Relaxed structures: Pnma Pt2Ge3(100) on C2/m Ni3Sn4(20-1)

4 cells of Pt2Ge3(100) on 3 of Ni3Sn4(20-1), with [021] along [132]; the film is strained by +0.2% and −2.3% in the plane and +1.2% along its normal. The learned potential PET-MAD placed the film on the substrate, for up to three pairs of terminations. DFT then relaxed up to 6 Å on each side of the interface, with the rest of the substrate held and the rest of the film rigid, and the same atoms of each slab alone.

The interface (48 Ge, 27 Ni, 32 Pt and 36 Sn atoms), relaxed in r2SCAN+rVV10:
143
Lattice="6.0609 6.8793 0 -6.0609 6.8793 0 0 0 43.2" pbc="T T F"
Sn -2.025 2.363 7.291
Sn 2.016 2.363 7.291
Sn -0.005 9.242 7.291
Sn -4.042 4.742 7.507
Sn -0.002 4.742 7.507
Sn 4.039 4.742 7.507
Sn -2.023 6.811 8.864
Sn 2.017 6.811 8.864
Sn -0.003 13.69 8.864
Ni -2.019 4.158 9.271
Ni 2.021 4.158 9.271
Ni 0.001 11.037 9.271
Ni -4.04 8.269 9.628
Ni 0 8.269 9.628
Ni 4.041 8.269 9.628
Ni -4.04 5.6 10.122
Ni 0.001 5.6 10.122
Ni 4.041 5.6 10.122
Sn 0.001 2.888 10.256
Sn -2.02 9.768 10.256
Sn 2.021 9.768 10.256
Sn -2.02 5.071 11.717
Sn 2.021 5.071 11.717
Sn 0 11.951 11.717
Sn -4.041 7.398 11.986
Sn -0.001 7.398 11.986
Sn 4.04 7.398 11.986
Sn 0 2.696 13.292
Sn -2.02 9.575 13.292
Sn 2.02 9.575 13.292
Ni -2.02 6.855 13.625
Ni 2.02 6.855 13.625
Ni 0 13.734 13.625
Ni -2.02 4.15 14.041
Ni 2.02 4.15 14.041
Ni 0 11.029 14.041
Ni -4.068 8.267 14.447
Ni -0.016 8.317 14.428
Ni 4.085 8.291 14.435
Sn -0.006 5.59 14.791
Sn 4.036 5.606 14.842
Sn -4.037 5.595 14.855
Sn 2.038 7.793 16.009
Sn -2.041 7.726 16.097
Sn -0.006 0.808 16.235
Sn -2.041 3.234 16.372
Sn 2.073 3.236 16.351
Sn -0.019 10.133 16.357
Sn -0.006 5.41 17.754
Ni 0.001 2.763 17.913
Ni -1.96 9.471 17.927
Ni 1.99 9.474 17.914
Sn -4.081 5.261 18.071
Ni 2.064 6.784 18.212
Sn 3.984 5.223 18.392
Ni -2.105 6.845 18.467
Ni -0.01 0.035 18.804
Ni -0.034 10.749 18.945
Ni -1.78 4.115 19.01
Sn -0.001 8.175 19.132
Sn -4.077 8.772 19.093
Sn 4.009 8.4 19.171
Ni 1.479 4.426 19.668
Pt 2.22 10.409 20.423
Pt -3.914 6.594 20.486
Pt -2.319 10.198 20.544
Pt 2.143 6.925 20.656
Ge -0.378 3.746 20.945
Ge 5.903 6.999 21.349
Ge 0.036 10.552 21.369
Ge -0.039 6.978 21.698
Ge 2.934 5.139 21.982
Ge -3.105 8.355 22.011
Ge -3.053 5.064 22.122
Ge 2.936 8.737 22.077
Pt -0.794 2.046 22.852
Pt -0.819 5.077 23.034
Pt -0.885 8.882 22.998
Pt -0.86 12.115 23.012
Ge 1.442 1.851 23.95
Ge 1.492 5.188 24.001
Ge -4.606 5.25 24.023
Ge 1.436 8.736 24.008
Ge 4.358 7.047 24.533
Ge -1.705 6.976 24.579
Ge -1.736 3.509 24.735
Ge -1.742 10.454 24.744
Pt 2.086 3.505 25.745
Pt -3.965 6.995 25.69
Pt 2.108 6.971 25.668
Pt 2.083 10.409 25.757
Pt -0.275 1.819 25.934
Pt -0.275 5.259 25.934
Pt -0.275 8.699 25.934
Pt -0.275 12.138 25.934
Ge -2.514 5.261 27.001
Ge 3.547 5.261 27.001
Ge -2.514 8.7 27.001
Ge 3.547 8.7 27.001
Ge 0.343 3.528 27.669
Ge -5.718 6.968 27.669
Ge 0.343 6.968 27.669
Ge 0.343 10.407 27.669
Pt 2.675 3.549 28.646
Pt -3.386 6.988 28.646
Pt 2.675 6.988 28.646
Pt 2.675 10.428 28.646
Ge -1.135 3.562 29.677
Ge -1.135 7.002 29.677
Ge 4.925 7.002 29.677
Ge -1.136 10.441 29.677
Ge -4.166 5.28 30.259
Ge 1.895 5.28 30.259
Ge -4.166 8.72 30.259
Ge 1.895 8.72 30.259
Pt -0.357 1.839 31.272
Pt -0.357 5.278 31.272
Pt -0.357 8.718 31.272
Pt -0.357 12.158 31.272
Ge -2.691 5.276 32.276
Ge 3.37 5.276 32.276
Ge -2.691 8.716 32.276
Ge 3.37 8.716 32.276
Ge 0.516 3.56 32.962
Ge -5.545 6.999 32.962
Ge 0.516 6.999 32.962
Ge 0.516 10.439 32.962
Pt 2.744 3.558 34.036
Pt -3.317 6.998 34.036
Pt 2.744 6.998 34.036
Pt 2.744 10.437 34.036
Pt -0.961 1.837 34.166
Pt -0.961 5.276 34.166
Pt -0.961 8.716 34.166
Pt -0.961 12.156 34.166
Ge 1.347 1.843 35.287
Ge 1.347 5.282 35.287
Ge 1.347 8.722 35.287
Ge 1.347 12.161 35.287
Ge -1.598 3.56 35.952
Ge -1.598 6.999 35.952
Ge 4.463 6.999 35.952
Ge -1.598 10.439 35.952

The strained slab of Pnma Pt2Ge3(100) alone (48 Ge and 32 Pt atoms), relaxed in r2SCAN+rVV10:
80
Lattice="6.0609 6.8793 0 -6.0609 6.8793 0 0 0 28.8" pbc="T T F"
Pt 2.412 6.966 6.697
Pt 2.021 3.503 6.782
Pt 2.023 10.421 6.782
Ge 4.906 6.965 7.008
Ge 0.125 6.964 7.415
Ge -0.231 3.549 7.582
Ge -0.228 10.377 7.583
Pt -4.914 6.964 7.891
Ge -3.131 5.343 8.03
Ge -3.13 8.583 8.032
Ge 2.92 5.155 8.18
Ge 2.921 8.772 8.183
Pt -0.873 1.645 9.102
Pt -0.895 5.43 9.092
Pt -0.894 8.496 9.094
Pt -0.873 12.281 9.099
Ge 1.473 1.772 10.132
Ge -4.588 5.274 10.131
Ge 1.405 5.263 10.11
Ge 1.405 8.662 10.112
Ge -1.695 3.523 10.688
Ge -1.696 10.402 10.688
Ge -1.781 6.962 10.87
Ge 4.321 6.962 10.884
Pt 2.097 3.54 11.839
Pt 2.077 6.962 11.847
Pt 2.096 10.386 11.839
Pt -3.991 6.962 11.917
Pt -0.285 1.802 12.062
Pt -0.285 5.242 12.062
Pt -0.285 8.681 12.062
Pt -0.285 12.121 12.062
Ge -2.524 5.244 13.129
Ge 3.537 5.244 13.129
Ge -2.524 8.683 13.129
Ge 3.537 8.683 13.129
Ge 0.333 3.511 13.797
Ge -5.729 6.95 13.797
Ge 0.332 6.95 13.797
Ge 0.332 10.39 13.797
Pt 2.665 3.532 14.774
Pt -3.396 6.971 14.774
Pt 2.665 6.971 14.774
Pt 2.665 10.411 14.774
Ge -1.146 3.545 15.805
Ge -1.146 6.985 15.805
Ge 4.915 6.985 15.805
Ge -1.146 10.424 15.805
Ge -4.176 5.263 16.387
Ge 1.885 5.263 16.387
Ge -4.176 8.703 16.387
Ge 1.885 8.703 16.387
Pt -0.367 1.822 17.4
Pt -0.367 5.261 17.4
Pt -0.367 8.701 17.4
Pt -0.367 12.141 17.4
Ge -2.701 5.259 18.404
Ge 3.36 5.259 18.404
Ge -2.701 8.699 18.404
Ge 3.36 8.699 18.404
Ge 0.506 3.542 19.09
Ge -5.555 6.982 19.09
Ge 0.506 6.982 19.09
Ge 0.506 10.422 19.09
Pt 2.734 3.541 20.163
Pt -3.327 6.981 20.163
Pt 2.734 6.981 20.163
Pt 2.734 10.42 20.163
Pt -0.971 1.82 20.294
Pt -0.971 5.259 20.294
Pt -0.971 8.699 20.294
Pt -0.971 12.139 20.294
Ge 1.337 1.825 21.415
Ge 1.337 5.265 21.415
Ge 1.337 8.705 21.415
Ge 1.337 12.144 21.415
Ge -1.608 3.542 22.08
Ge -1.608 6.982 22.08
Ge 4.453 6.982 22.08
Ge -1.608 10.422 22.08

The interface (48 Ge, 27 Ni, 32 Pt and 36 Sn atoms), relaxed in r2SCAN+rVV10:
143
Lattice="6.0609 6.8793 0 -6.0609 6.8793 0 0 0 43.2" pbc="T T F"
Sn -2.025 2.363 7.334
Sn 2.016 2.363 7.334
Sn -0.005 9.242 7.334
Sn -4.042 4.742 7.55
Sn -0.002 4.742 7.55
Sn 4.039 4.742 7.55
Sn -2.023 6.811 8.907
Sn 2.017 6.811 8.907
Sn -0.003 13.69 8.907
Ni -2.019 4.158 9.314
Ni 2.021 4.158 9.314
Ni 0.001 11.037 9.314
Ni -4.04 8.269 9.67
Ni 0 8.269 9.67
Ni 4.041 8.269 9.67
Ni -4.04 5.6 10.165
Ni 0.001 5.6 10.165
Ni 4.041 5.6 10.165
Sn 0.001 2.888 10.299
Sn -2.02 9.768 10.299
Sn 2.021 9.768 10.299
Sn -2.02 5.071 11.759
Sn 2.021 5.071 11.759
Sn 0 11.951 11.759
Sn -4.041 7.398 12.029
Sn -0.001 7.398 12.029
Sn 4.04 7.398 12.029
Sn 0 2.696 13.335
Sn -2.02 9.575 13.335
Sn 2.02 9.575 13.335
Ni -2.02 6.855 13.667
Ni 2.02 6.855 13.667
Ni 0 13.734 13.667
Ni -2.02 4.15 14.084
Ni 2.02 4.15 14.084
Ni 0 11.029 14.084
Ni -4.046 8.299 14.523
Ni 0.02 8.301 14.514
Ni 4.022 8.289 14.456
Sn 0.004 5.611 14.812
Sn 4.037 5.597 14.818
Sn -4.035 5.607 14.878
Sn -0.056 0.922 16.144
Sn -1.998 7.839 16.158
Sn 2.046 7.763 16.235
Sn -2.049 3.206 16.387
Sn 1.968 3.225 16.386
Sn 0.048 10.146 16.426
Sn -0.072 5.414 17.718
Sn 3.99 5.343 17.752
Sn -4.012 5.452 17.847
Ni -0.179 2.74 18.108
Ni 2.131 9.673 18.058
Ni -2.01 9.621 18.223
Ni -1.959 6.904 18.503
Ni 5.867 6.895 18.47
Ni 2.111 6.819 18.699
Ni 1.876 4.14 18.762
Sn -4.13 8.338 19.025
Sn 0.13 8.376 19.003
Ni 0.097 11.072 19.01
Ni -2.23 4.369 19.533
Sn 4.011 8.476 19.552
Ge -0.011 3.698 20.316
Ge -0.575 12.831 20.504
Ge -1.729 9.963 20.584
Ge 2.069 5.351 20.721
Ge -1.562 6.39 20.708
Ge 1.765 11.202 20.915
Ge 1.631 7.911 21.309
Ge -4.435 8.084 21.577
Pt 3.999 4.868 22.248
Pt -2.141 4.581 22.315
Pt 3.937 8.047 22.311
Pt -2.066 8.15 22.398
Pt 0.267 6.196 22.542
Pt 0.312 9.783 22.484
Pt 0.188 2.92 22.623
Pt 0.389 13.15 22.683
Ge 2.515 3.038 23.488
Ge 2.553 9.744 23.531
Ge -3.452 6.315 23.654
Ge 2.488 6.345 23.671
Ge -0.348 1.167 24.299
Ge -0.309 8.009 24.256
Ge -0.328 11.425 24.31
Ge -0.355 4.586 24.355
Pt 3.408 4.572 25.239
Pt -2.647 8.098 25.241
Pt -2.655 4.554 25.265
Pt 3.391 8.07 25.258
Ge 1.168 4.605 26.288
Ge -4.893 8.044 26.288
Ge 1.168 8.044 26.288
Ge 1.167 11.484 26.288
Ge -1.861 2.885 26.861
Ge -1.861 6.324 26.861
Ge 4.2 6.324 26.861
Ge -1.861 9.764 26.861
Pt 0.386 2.869 27.899
Pt 0.386 6.309 27.899
Pt 0.386 9.748 27.899
Pt 0.386 13.188 27.899
Ge -3.34 6.286 28.871
Ge 2.721 6.286 28.871
Ge -3.34 9.725 28.871
Ge 2.721 9.725 28.871
Ge -0.485 1.139 29.544
Ge -0.485 4.579 29.544
Ge -0.485 8.018 29.544
Ge -0.485 11.458 29.544
Pt -2.724 4.576 30.609
Pt 3.337 4.576 30.609
Pt -2.724 8.015 30.609
Pt 3.337 8.015 30.609
Pt 0.966 2.866 30.824
Pt -5.095 6.306 30.824
Pt 0.966 6.306 30.824
Pt 0.966 9.745 30.824
Ge -1.283 2.858 31.876
Ge -1.283 6.298 31.876
Ge 4.777 6.298 31.876
Ge -1.283 9.738 31.876
Ge 1.592 4.586 32.552
Ge -4.469 8.026 32.552
Ge 1.592 8.026 32.552
Ge 1.592 11.465 32.552
Pt -2.149 4.582 33.543
Pt 3.912 4.582 33.543
Pt -2.149 8.022 33.543
Pt 3.912 8.022 33.543
Ge 0.102 1.137 34.542
Ge 0.102 4.576 34.542
Ge 0.102 8.016 34.542
Ge 0.102 11.455 34.542
Ge -2.781 6.301 35.261
Ge 3.28 6.301 35.261
Ge -2.781 9.741 35.261
Ge 3.28 9.741 35.261
Pt 0.981 2.856 35.912
Pt -5.08 6.296 35.912
Pt 0.981 6.296 35.912
Pt 0.981 9.736 35.912

The strained slab of Pnma Pt2Ge3(100) alone (48 Ge and 32 Pt atoms), relaxed in r2SCAN+rVV10:
80
Lattice="6.0609 6.8793 0 -6.0609 6.8793 0 0 0 28.8" pbc="T T F"
Ge -1.532 3.008 6.7
Ge -1.532 6.447 6.7
Ge 4.529 6.448 6.7
Ge -1.532 9.887 6.7
Ge 1.625 4.728 7.482
Ge -4.436 8.167 7.482
Ge 1.625 8.167 7.482
Ge 1.625 11.607 7.482
Pt -2.109 4.727 8.498
Pt 3.952 4.727 8.498
Pt -2.109 8.167 8.498
Pt 3.952 8.167 8.498
Pt 0.206 3.008 8.634
Pt 0.206 6.447 8.634
Pt 0.206 9.887 8.634
Pt 0.206 13.326 8.634
Ge 2.456 3.008 9.74
Ge -3.605 6.448 9.74
Ge 2.456 6.448 9.74
Ge 2.456 9.887 9.74
Ge -0.42 1.288 10.421
Ge -0.42 4.728 10.421
Ge -0.42 8.167 10.421
Ge -0.42 11.607 10.421
Pt -2.738 4.73 11.415
Pt 3.323 4.73 11.415
Pt -2.738 8.17 11.415
Pt 3.323 8.17 11.415
Ge 1.092 1.295 12.436
Ge 1.092 4.734 12.436
Ge 1.092 8.174 12.436
Ge 1.092 11.614 12.436
Ge -1.936 3.014 13.01
Ge -1.936 6.454 13.01
Ge 4.125 6.454 13.01
Ge -1.936 9.893 13.01
Pt 0.311 2.998 14.048
Pt 0.311 6.438 14.048
Pt 0.311 9.878 14.048
Pt 0.311 13.317 14.048
Ge -3.416 6.415 15.02
Ge 2.645 6.415 15.02
Ge -3.416 9.855 15.02
Ge 2.645 9.855 15.02
Ge -0.561 1.268 15.693
Ge -0.561 4.708 15.693
Ge -0.561 8.148 15.693
Ge -0.561 11.587 15.693
Pt -2.8 4.705 16.758
Pt 3.261 4.705 16.758
Pt -2.8 8.145 16.758
Pt 3.261 8.145 16.758
Pt 0.89 2.995 16.972
Pt -5.171 6.435 16.972
Pt 0.89 6.435 16.972
Pt 0.89 9.875 16.972
Ge -1.359 2.988 18.024
Ge -1.359 6.427 18.024
Ge 4.702 6.427 18.024
Ge -1.359 9.867 18.024
Ge 1.516 4.715 18.7
Ge -4.545 8.155 18.7
Ge 1.516 8.155 18.7
Ge 1.516 11.595 18.7
Pt -2.225 4.712 19.691
Pt 3.836 4.712 19.691
Pt -2.225 8.151 19.691
Pt 3.836 8.151 19.691
Ge 0.026 1.266 20.691
Ge 0.026 4.705 20.691
Ge 0.026 8.145 20.691
Ge 0.026 11.585 20.691
Ge -2.857 6.43 21.41
Ge 3.204 6.43 21.41
Ge -2.856 9.87 21.41
Ge 3.204 9.87 21.41
Pt 0.906 2.986 22.06
Pt -5.155 6.426 22.06
Pt 0.906 6.426 22.06
Pt 0.906 9.865 22.06

The interface (48 Ge, 27 Ni, 32 Pt and 36 Sn atoms), relaxed in r2SCAN+rVV10:
143
Lattice="6.0609 6.8793 0 -6.0609 6.8793 0 0 0 43.2" pbc="T T F"
Sn -2.022 3.965 7.213
Sn 2.018 3.965 7.213
Sn -0.002 10.845 7.213
Ni -4.042 8.301 7.755
Ni -0.002 8.301 7.755
Ni 4.039 8.301 7.755
Ni -4.043 5.493 7.868
Ni -0.002 5.493 7.868
Ni 4.038 5.493 7.868
Sn -0.001 0.121 8.337
Sn -2.022 7 8.337
Sn 2.019 7 8.337
Ni -0.002 2.889 8.394
Ni -2.023 9.768 8.394
Ni 2.018 9.768 8.394
Sn -2.022 2.338 10.038
Sn 2.019 2.338 10.038
Sn -0.002 9.218 10.038
Sn -4.041 4.696 10.243
Sn -0.001 4.696 10.243
Sn 4.04 4.696 10.243
Sn -2.021 6.846 11.481
Sn 2.02 6.846 11.481
Sn -0.001 13.726 11.481
Ni -2.02 4.125 11.9
Ni 2.02 4.125 11.9
Ni 0 11.004 11.9
Ni -4.041 8.3 12.317
Ni 0 8.3 12.317
Ni 4.041 8.3 12.317
Ni -4.041 5.595 12.734
Ni 0 5.595 12.734
Ni 4.041 5.595 12.734
Sn 0 2.874 13.066
Sn -2.02 9.753 13.066
Sn 2.02 9.753 13.066
Sn 2.01 5.11 14.313
Sn 0.009 11.986 14.325
Sn -2.024 5.021 14.429
Sn -4.005 7.363 14.681
Sn -0.039 7.358 14.676
Sn 4.043 7.43 14.652
Sn -2.01 9.5 15.952
Sn -0.026 2.683 16.072
Sn 2.021 9.547 16.066
Ni 1.978 6.874 16.224
Ni -6.019 6.868 16.257
Ni -2.021 6.731 16.398
Ni 2.026 4.133 16.586
Ni -0.003 11.021 16.617
Ni -2.044 4.105 16.906
Ni -0.044 8.325 17.148
Ni -4.008 8.377 17.111
Sn 4.028 5.63 17.211
Ni 4.038 8.242 17.293
Sn 0.064 5.516 17.64
Sn -4.106 5.577 17.649
Sn 0.07 0.839 18.789
Sn 1.943 7.609 18.765
Sn -2.074 7.566 18.898
Sn 2.537 3.541 18.969
Sn -0.421 10.351 18.989
Sn -2.277 3.14 19.283
Pt 1.139 5.555 20.329
Pt 1.038 12.474 20.337
Pt 0.904 2.5 20.718
Pt 1.317 9.367 20.709
Ge -1.11 5.851 21.252
Ge 4.914 5.777 21.364
Ge -1.243 2.429 21.823
Ge -0.939 9.266 21.808
Ge -4.225 7.445 21.902
Ge 1.85 7.339 21.992
Ge 1.879 4.139 22.206
Ge 1.895 11.153 22.212
Pt -1.956 7.375 23.046
Pt -1.935 4.374 23.15
Pt 4.081 7.337 23.085
Pt -1.922 11.114 23.12
Ge 0.397 0.619 24.026
Ge 0.373 4.158 24.14
Ge 0.382 7.494 24.066
Ge 0.386 11.025 24.143
Ge -2.798 9.243 24.658
Ge 3.28 9.276 24.661
Ge 3.221 5.824 24.869
Ge -2.849 5.879 24.88
Pt 1.009 2.357 25.774
Pt 1.015 9.243 25.784
Pt -5.08 5.872 25.868
Pt 0.988 5.859 25.876
Pt -1.365 4.117 26.045
Pt -1.365 7.556 26.045
Pt 4.696 7.556 26.045
Pt -1.365 10.996 26.045
Ge -3.604 4.115 27.111
Ge 2.457 4.115 27.111
Ge -3.604 7.554 27.111
Ge 2.457 7.554 27.111
Ge -0.748 2.408 27.78
Ge -0.748 5.848 27.78
Ge -0.748 9.287 27.78
Ge -0.748 12.727 27.78
Pt 1.585 2.387 28.756
Pt -4.476 5.827 28.756
Pt 1.585 5.827 28.756
Pt 1.585 9.267 28.756
Ge -2.226 5.813 29.788
Ge 3.835 5.813 29.788
Ge -2.226 9.253 29.788
Ge 3.835 9.253 29.788
Ge 0.805 4.096 30.369
Ge -5.256 7.535 30.369
Ge 0.805 7.535 30.369
Ge 0.805 10.975 30.369
Pt -1.447 4.097 31.383
Pt -1.447 7.537 31.383
Pt 4.614 7.537 31.383
Pt -1.447 10.976 31.383
Ge 2.28 4.099 32.386
Ge -3.781 7.539 32.386
Ge 2.28 7.539 32.386
Ge 2.28 10.979 32.386
Ge -0.574 2.377 33.073
Ge -0.574 5.816 33.073
Ge -0.574 9.256 33.073
Ge -0.574 12.695 33.073
Pt 1.654 2.378 34.146
Pt -4.407 5.817 34.146
Pt 1.654 5.817 34.146
Pt 1.654 9.257 34.146
Pt -2.051 4.099 34.276
Pt -2.051 7.539 34.276
Pt 4.01 7.539 34.276
Pt -2.051 10.979 34.276
Ge 0.257 0.654 35.397
Ge 0.257 4.093 35.397
Ge 0.257 7.533 35.397
Ge 0.257 10.973 35.397
Ge -2.688 5.816 36.063
Ge 3.373 5.816 36.063
Ge -2.688 9.256 36.063
Ge 3.373 9.256 36.063
